Relaxed structures from a DFT study of SiH4 adsorbed on bare Cu(110)

They can include metastable forms and reference structures, such as a clean host or a free molecule. Learned potentials proposed many of the starting structures, and made any amorphous part.

A slab (Cu72H4Si), relaxed in r2SCAN+rVV10 with the first 24 atoms held:
77
Lattice="10.07 0 0 0 10.6809 0 0 0 23" pbc="T T F"
Cu 1.259 1.78 5
Cu 3.776 1.78 5
Cu 6.294 1.78 5
Cu 8.811 1.78 5
Cu 1.259 5.34 5
Cu 3.776 5.34 5
Cu 6.294 5.34 5
Cu 8.811 5.34 5
Cu 1.259 8.901 5
Cu 3.776 8.901 5
Cu 6.294 8.901 5
Cu 8.811 8.901 5
Cu 0 0 6.259
Cu 2.518 0 6.259
Cu 5.035 0 6.259
Cu 7.553 0 6.259
Cu 0 3.56 6.259
Cu 2.518 3.56 6.259
Cu 5.035 3.56 6.259
Cu 7.553 3.56 6.259
Cu 0 7.121 6.259
Cu 2.518 7.121 6.259
Cu 5.035 7.121 6.259
Cu 7.553 7.121 6.259
Cu 1.26 1.785 7.502
Cu 3.776 1.785 7.509
Cu 6.293 1.784 7.498
Cu 8.813 1.782 7.509
Cu 1.257 5.334 7.515
Cu 3.779 5.34 7.501
Cu 6.295 5.343 7.5
Cu 8.808 5.341 7.502
Cu 1.261 8.9 7.506
Cu 3.781 8.901 7.505
Cu 6.292 8.899 7.514
Cu 8.807 8.901 7.503
Cu 5.034 0.013 8.75
Cu 0.004 0.015 8.766
Cu 2.514 0.015 8.755
Cu 7.554 0.011 8.766
Cu 2.522 3.553 8.754
Cu 5.034 3.562 8.757
Cu 7.55 3.564 8.759
Cu 10.067 3.555 8.759
Cu 0.002 7.109 8.759
Cu 2.519 7.11 8.757
Cu 5.034 7.117 8.787
Cu 7.548 7.113 8.789
Cu 3.744 8.912 10.014
Cu 6.301 8.911 10.029
Cu 8.842 8.894 9.993
Cu 1.252 1.77 10.062
Cu 3.795 1.76 10.077
Cu 6.299 1.77 10.056
Cu 8.794 1.78 10.061
Cu 1.262 5.323 10.059
Cu 3.775 5.338 10.067
Cu 8.807 5.344 10.065
Cu 6.289 5.359 10.06
Cu 1.251 8.921 10.053
Cu 2.517 0.003 11.189
Cu 2.521 3.545 11.19
Cu 5.04 3.56 11.188
Cu 7.544 3.572 11.189
Cu 10.066 3.56 11.192
Cu 0.018 7.112 11.186
Cu 2.492 7.12 11.182
Cu 5.072 10.633 11.223
Cu 10.028 0.004 11.261
Cu 4.976 7.125 11.255
Cu 7.601 7.129 11.266
Cu 7.558 10.627 11.31
H 8.809 10.666 12.355
Si 6.274 8.734 12.48
H 5.059 7.683 12.798
H 7.515 7.724 12.806
H 6.242 9.266 13.876

A slab (Cu72H4Si), relaxed in rev-vdW-DF2 with the first 24 atoms held:
77
Lattice="10.204 0 0 0 10.8229 0 0 0 23.3059" pbc="T T F"
Cu 1.276 1.804 5.066
Cu 3.826 1.804 5.066
Cu 6.378 1.804 5.066
Cu 8.928 1.804 5.066
Cu 1.276 5.411 5.066
Cu 3.826 5.411 5.066
Cu 6.378 5.411 5.066
Cu 8.928 5.411 5.066
Cu 1.276 9.019 5.066
Cu 3.826 9.019 5.066
Cu 6.378 9.019 5.066
Cu 8.928 9.019 5.066
Cu 0 0 6.342
Cu 2.551 0 6.342
Cu 5.102 0 6.342
Cu 7.653 0 6.342
Cu 0 3.607 6.342
Cu 2.551 3.607 6.342
Cu 5.102 3.607 6.342
Cu 7.653 3.607 6.342
Cu 0 7.216 6.342
Cu 2.551 7.216 6.342
Cu 5.102 7.216 6.342
Cu 7.653 7.216 6.342
Cu 1.276 1.804 7.602
Cu 3.826 1.804 7.606
Cu 6.378 1.804 7.605
Cu 8.929 1.804 7.606
Cu 1.276 5.414 7.613
Cu 3.828 5.413 7.601
Cu 6.378 5.416 7.595
Cu 8.928 5.413 7.6
Cu 1.276 9.016 7.613
Cu 3.828 9.018 7.6
Cu 6.378 9.015 7.595
Cu 8.928 9.018 7.6
Cu 0.003 0.007 8.866
Cu 2.549 0.008 8.866
Cu 5.102 0.003 8.865
Cu 7.654 0.004 8.865
Cu 0.003 3.6 8.866
Cu 2.549 3.6 8.866
Cu 5.102 3.605 8.864
Cu 7.654 3.605 8.864
Cu 2.555 7.215 8.878
Cu 5.101 7.215 8.906
Cu 7.654 7.215 8.906
Cu 10.2 7.215 8.878
Cu 1.276 1.804 10.196
Cu 3.825 1.804 10.193
Cu 6.378 1.804 10.187
Cu 8.931 1.805 10.193
Cu 1.276 5.402 10.194
Cu 3.816 5.4 10.172
Cu 6.377 5.408 10.167
Cu 8.939 5.4 10.171
Cu 1.276 9.029 10.194
Cu 3.816 9.031 10.171
Cu 6.379 9.023 10.167
Cu 8.939 9.031 10.172
Cu -0.001 0.006 11.347
Cu 2.553 0.005 11.347
Cu 5.103 0.002 11.333
Cu 7.652 0.002 11.333
Cu -0.001 3.603 11.346
Cu 2.553 3.602 11.346
Cu 5.103 3.606 11.333
Cu 7.652 3.607 11.333
Cu 0.004 7.215 11.339
Cu 2.548 7.216 11.339
Cu 5.083 7.216 11.389
Cu 7.672 7.215 11.389
H 4.748 7.22 12.965
H 8.005 7.217 12.966
Si 6.378 7.223 13.383
H 6.376 6.001 14.239
H 6.379 8.454 14.225

A slab (Cu72H4Si), relaxed in vdW-DF2 with the first 24 atoms held:
77
Lattice="10.6168 0 0 0 11.2608 0 0 0 24.2489" pbc="T T F"
Cu 1.327 1.877 5.271
Cu 3.981 1.877 5.271
Cu 6.636 1.877 5.271
Cu 9.289 1.877 5.271
Cu 1.327 5.63 5.271
Cu 3.981 5.63 5.271
Cu 6.636 5.63 5.271
Cu 9.289 5.63 5.271
Cu 1.327 9.384 5.271
Cu 3.981 9.384 5.271
Cu 6.636 9.384 5.271
Cu 9.289 9.384 5.271
Cu 0 0 6.599
Cu 2.655 0 6.599
Cu 5.308 0 6.599
Cu 7.963 0 6.599
Cu 0 3.753 6.599
Cu 2.655 3.753 6.599
Cu 5.308 3.753 6.599
Cu 7.963 3.753 6.599
Cu 0 7.508 6.599
Cu 2.655 7.508 6.599
Cu 5.308 7.508 6.599
Cu 7.963 7.508 6.599
Cu 1.327 1.877 7.924
Cu 3.981 1.877 7.924
Cu 6.636 1.877 7.925
Cu 9.291 1.877 7.924
Cu 1.327 5.63 7.925
Cu 3.982 5.631 7.923
Cu 6.636 5.632 7.92
Cu 9.289 5.631 7.923
Cu 1.327 9.385 7.925
Cu 3.982 9.384 7.924
Cu 6.636 9.383 7.92
Cu 9.289 9.383 7.924
Cu 0 0.003 9.221
Cu 2.655 0.003 9.221
Cu 5.309 0.001 9.219
Cu 7.963 0.001 9.219
Cu 0 3.751 9.221
Cu 2.655 3.751 9.221
Cu 5.309 3.753 9.219
Cu 7.963 3.753 9.219
Cu 0.002 7.507 9.217
Cu 2.653 7.507 9.217
Cu 5.309 7.507 9.234
Cu 7.962 7.507 9.236
Cu 1.327 1.877 10.629
Cu 3.983 1.877 10.628
Cu 6.636 1.878 10.627
Cu 9.289 1.877 10.628
Cu 1.327 5.619 10.622
Cu 3.976 5.623 10.621
Cu 6.636 5.636 10.623
Cu 9.296 5.624 10.621
Cu 1.327 9.396 10.623
Cu 3.976 9.391 10.621
Cu 6.636 9.378 10.621
Cu 9.295 9.391 10.622
Cu 2.656 0.005 11.791
Cu 10.616 0.005 11.791
Cu -0.001 3.749 11.791
Cu 2.655 3.749 11.791
Cu 5.31 3.757 11.785
Cu 7.961 3.757 11.785
Cu 0.018 7.507 11.773
Cu 2.638 7.507 11.774
Cu 5.273 7.506 11.784
Cu 7.997 7.506 11.787
Cu 5.311 11.259 11.784
Cu 7.96 11.259 11.784
H 5.436 7.583 14.005
H 7.847 7.58 13.974
Si 6.652 7.874 14.825
H 6.658 9.303 15.198
H 6.667 7.003 16.021

A slab (Cu72H4Si), relaxed in RPBE with the first 24 atoms held:
77
Lattice="10.3882 0 0 0 11.0184 0 0 0 23.7268" pbc="T T F"
Cu 1.299 1.836 5.158
Cu 3.895 1.836 5.158
Cu 6.493 1.836 5.158
Cu 9.089 1.836 5.158
Cu 1.299 5.509 5.158
Cu 3.895 5.509 5.158
Cu 6.493 5.509 5.158
Cu 9.089 5.509 5.158
Cu 1.299 9.182 5.158
Cu 3.895 9.182 5.158
Cu 6.493 9.182 5.158
Cu 9.089 9.182 5.158
Cu 0 0 6.457
Cu 2.598 0 6.457
Cu 5.194 0 6.457
Cu 7.792 0 6.457
Cu 0 3.672 6.457
Cu 2.598 3.672 6.457
Cu 5.194 3.672 6.457
Cu 7.792 3.672 6.457
Cu 0 7.346 6.457
Cu 2.598 7.346 6.457
Cu 5.194 7.346 6.457
Cu 7.792 7.346 6.457
Cu 1.299 1.836 7.733
Cu 3.896 1.836 7.736
Cu 6.493 1.836 7.735
Cu 9.09 1.836 7.736
Cu 1.299 5.512 7.742
Cu 3.898 5.512 7.732
Cu 6.493 5.516 7.728
Cu 9.088 5.512 7.731
Cu 1.299 9.18 7.742
Cu 3.898 9.179 7.732
Cu 6.493 9.175 7.728
Cu 9.088 9.179 7.732
Cu 0.002 0.006 9.021
Cu 2.595 0.007 9.021
Cu 5.194 0.001 9.019
Cu 7.792 0.002 9.019
Cu 0.002 3.667 9.021
Cu 2.595 3.667 9.021
Cu 5.194 3.672 9.019
Cu 7.792 3.672 9.019
Cu 2.601 7.346 9.033
Cu 10.385 7.346 9.033
Cu 5.194 7.346 9.075
Cu 7.792 7.346 9.075
Cu 6.492 5.508 10.35
Cu 6.494 9.184 10.35
Cu 1.299 1.836 10.371
Cu 3.893 1.836 10.366
Cu 6.493 1.836 10.359
Cu 9.093 1.837 10.366
Cu 1.299 5.499 10.37
Cu 3.888 5.5 10.353
Cu 9.098 5.5 10.352
Cu 1.299 9.193 10.37
Cu 3.888 9.191 10.352
Cu 9.098 9.191 10.353
Cu -0.001 0.008 11.535
Cu 2.598 0.007 11.535
Cu 5.195 0.006 11.521
Cu 7.791 0.006 11.521
Cu 0 3.666 11.535
Cu 2.599 3.665 11.535
Cu 5.195 3.666 11.521
Cu 7.791 3.667 11.521
Cu 0.003 7.345 11.526
Cu 2.595 7.346 11.526
Cu 5.18 7.347 11.612
Cu 7.804 7.345 11.612
H 4.872 7.345 13.209
H 8.112 7.343 13.21
Si 6.493 7.347 13.63
H 6.491 6.126 14.492
H 6.494 8.571 14.489

A slab (Cu72H4Si), relaxed in rev-vdW-DF2 with the first 24 atoms held:
77
Lattice="10.204 0 0 0 10.8229 0 0 0 23.3059" pbc="T T F"
Cu 1.276 1.804 5.066
Cu 3.826 1.804 5.066
Cu 6.378 1.804 5.066
Cu 8.928 1.804 5.066
Cu 1.276 5.411 5.066
Cu 3.826 5.411 5.066
Cu 6.378 5.411 5.066
Cu 8.928 5.411 5.066
Cu 1.276 9.019 5.066
Cu 3.826 9.019 5.066
Cu 6.378 9.019 5.066
Cu 8.928 9.019 5.066
Cu 0 0 6.342
Cu 2.551 0 6.342
Cu 5.102 0 6.342
Cu 7.653 0 6.342
Cu 0 3.607 6.342
Cu 2.551 3.607 6.342
Cu 5.102 3.607 6.342
Cu 7.653 3.607 6.342
Cu 0 7.216 6.342
Cu 2.551 7.216 6.342
Cu 5.102 7.216 6.342
Cu 7.653 7.216 6.342
Cu 1.277 1.81 7.604
Cu 3.826 1.809 7.61
Cu 6.377 1.808 7.6
Cu 8.93 1.806 7.609
Cu 1.274 5.403 7.615
Cu 3.83 5.411 7.602
Cu 6.378 5.413 7.601
Cu 8.925 5.411 7.603
Cu 1.278 9.019 7.608
Cu 3.831 9.019 7.604
Cu 6.376 9.018 7.613
Cu 8.924 9.019 7.601
Cu 0.004 0.017 8.88
Cu 2.547 0.016 8.869
Cu 5.101 0.014 8.863
Cu 7.656 0.012 8.88
Cu 2.557 3.6 8.87
Cu 5.101 3.61 8.873
Cu 7.65 3.613 8.874
Cu 10.201 3.603 8.873
Cu 0.004 7.201 8.869
Cu 2.552 7.203 8.868
Cu 5.101 7.211 8.902
Cu 7.649 7.206 8.904
Cu 3.793 9.03 10.142
Cu 8.962 9.011 10.117
Cu 1.268 1.792 10.198
Cu 3.847 1.783 10.213
Cu 6.384 1.792 10.19
Cu 8.911 1.804 10.192
Cu 1.28 5.392 10.191
Cu 3.826 5.41 10.202
Cu 6.374 5.433 10.196
Cu 8.924 5.416 10.199
Cu 1.269 9.041 10.184
Cu 6.387 9.03 10.154
Cu 2.551 0.001 11.34
Cu 2.556 3.591 11.341
Cu 5.107 3.607 11.34
Cu 7.646 3.618 11.34
Cu 10.2 3.605 11.342
Cu 0.022 7.208 11.331
Cu 2.523 7.216 11.329
Cu 10.162 0.001 11.411
Cu 5.038 7.223 11.399
Cu 7.71 7.227 11.408
Cu 5.14 10.77 11.368
Cu 7.658 10.763 11.454
H 8.924 10.799 12.504
Si 6.36 8.862 12.643
H 5.153 7.805 12.955
H 7.59 7.839 12.963
H 6.329 9.409 14.045

A slab (Cu72H4Si), relaxed in vdW-DF2 with the first 24 atoms held:
77
Lattice="10.6168 0 0 0 11.2608 0 0 0 24.2489" pbc="T T F"
Cu 1.327 1.877 5.271
Cu 3.981 1.877 5.271
Cu 6.636 1.877 5.271
Cu 9.289 1.877 5.271
Cu 1.327 5.63 5.271
Cu 3.981 5.63 5.271
Cu 6.636 5.63 5.271
Cu 9.289 5.63 5.271
Cu 1.327 9.384 5.271
Cu 3.981 9.384 5.271
Cu 6.636 9.384 5.271
Cu 9.289 9.384 5.271
Cu 0 0 6.599
Cu 2.655 0 6.599
Cu 5.308 0 6.599
Cu 7.963 0 6.599
Cu 0 3.753 6.599
Cu 2.655 3.753 6.599
Cu 5.308 3.753 6.599
Cu 7.963 3.753 6.599
Cu 0 7.508 6.599
Cu 2.655 7.508 6.599
Cu 5.308 7.508 6.599
Cu 7.963 7.508 6.599
Cu 1.333 1.878 7.917
Cu 3.984 1.88 7.918
Cu 6.632 1.879 7.911
Cu 9.286 1.872 7.92
Cu 1.326 5.624 7.921
Cu 3.986 5.631 7.922
Cu 6.631 5.631 7.922
Cu 9.29 5.625 7.922
Cu 1.331 9.385 7.914
Cu 3.99 9.386 7.91
Cu 6.626 9.388 7.904
Cu 9.289 9.39 7.917
Cu 0.003 0.008 9.241
Cu 2.658 0.01 9.219
Cu 7.956 0.011 9.247
Cu 0.007 3.748 9.217
Cu 2.663 3.759 9.223
Cu 5.308 3.757 9.232
Cu 7.949 3.763 9.223
Cu 0.006 7.495 9.214
Cu 2.654 7.488 9.208
Cu 7.959 7.488 9.209
Cu 5.312 0.011 9.262
Cu 5.308 7.5 9.276
Cu 3.948 9.377 10.536
Cu 6.677 9.394 10.543
Cu 4.003 1.839 10.638
Cu 1.321 1.852 10.633
Cu 9.282 1.894 10.584
Cu 1.332 5.609 10.622
Cu 9.291 5.609 10.621
Cu 1.302 9.404 10.61
Cu 9.303 9.364 10.564
Cu 6.628 1.817 10.652
Cu 3.997 5.654 10.67
Cu 6.616 5.652 10.653
Cu 2.614 7.518 11.75
Cu 7.997 7.504 11.75
Cu 0.002 3.74 11.78
Cu 2.666 3.731 11.771
Cu 5.312 3.732 11.782
Cu 7.946 3.743 11.773
Cu 0.002 7.493 11.773
Cu 2.632 11.241 11.769
Cu 10.589 -0.001 11.886
Cu 5.312 7.589 11.878
Cu 5.32 11.15 11.903
Cu 8.01 11.235 11.883
H 9.3 11.224 12.938
H 5.322 8.298 13.543
Si 5.33 9.829 13.843
H 4.127 9.935 14.718
H 6.526 9.923 14.725

A slab (Cu72H4Si), relaxed in RPBE with the first 24 atoms held:
77
Lattice="10.3882 0 0 0 11.0184 0 0 0 23.7268" pbc="T T F"
Cu 1.299 1.836 5.158
Cu 3.895 1.836 5.158
Cu 6.493 1.836 5.158
Cu 9.089 1.836 5.158
Cu 1.299 5.509 5.158
Cu 3.895 5.509 5.158
Cu 6.493 5.509 5.158
Cu 9.089 5.509 5.158
Cu 1.299 9.182 5.158
Cu 3.895 9.182 5.158
Cu 6.493 9.182 5.158
Cu 9.089 9.182 5.158
Cu 0 0 6.457
Cu 2.598 0 6.457
Cu 5.194 0 6.457
Cu 7.792 0 6.457
Cu 0 3.672 6.457
Cu 2.598 3.672 6.457
Cu 5.194 3.672 6.457
Cu 7.792 3.672 6.457
Cu 0 7.346 6.457
Cu 2.598 7.346 6.457
Cu 5.194 7.346 6.457
Cu 7.792 7.346 6.457
Cu 1.3 1.843 7.734
Cu 3.896 1.841 7.741
Cu 6.492 1.839 7.731
Cu 9.09 1.838 7.74
Cu 1.297 5.5 7.745
Cu 3.9 5.509 7.734
Cu 6.493 5.512 7.733
Cu 9.086 5.509 7.734
Cu 1.301 9.183 7.737
Cu 3.901 9.182 7.734
Cu 6.491 9.181 7.749
Cu 9.085 9.182 7.73
Cu 0.004 0.018 9.039
Cu 2.593 0.017 9.023
Cu 5.195 0.012 9.022
Cu 7.794 0.01 9.041
Cu 2.604 3.664 9.027
Cu 5.194 3.675 9.03
Cu 7.787 3.678 9.03
Cu 10.384 3.667 9.029
Cu 0.005 7.33 9.022
Cu 2.598 7.334 9.022
Cu 5.193 7.343 9.064
Cu 7.787 7.338 9.065
Cu 3.859 9.194 10.316
Cu 6.505 9.192 10.343
Cu 9.127 9.17 10.287
Cu 1.289 1.822 10.376
Cu 3.92 1.81 10.393
Cu 6.501 1.817 10.372
Cu 9.069 1.836 10.368
Cu 1.304 5.489 10.365
Cu 3.899 5.513 10.383
Cu 6.488 5.536 10.376
Cu 9.082 5.518 10.379
Cu 1.29 9.207 10.36
Cu 2.594 0.001 11.529
Cu 2.603 3.655 11.527
Cu 5.201 3.671 11.528
Cu 7.782 3.685 11.528
Cu 10.383 3.672 11.529
Cu 0.025 7.337 11.517
Cu 2.568 7.348 11.515
Cu 10.335 0.001 11.612
Cu 5.129 7.366 11.602
Cu 7.85 7.366 11.613
Cu 5.24 10.953 11.568
Cu 7.803 10.942 11.668
H 9.088 11.004 12.708
Si 6.477 9.001 12.856
H 5.269 7.947 13.178
H 7.701 7.977 13.19
H 6.442 9.553 14.259
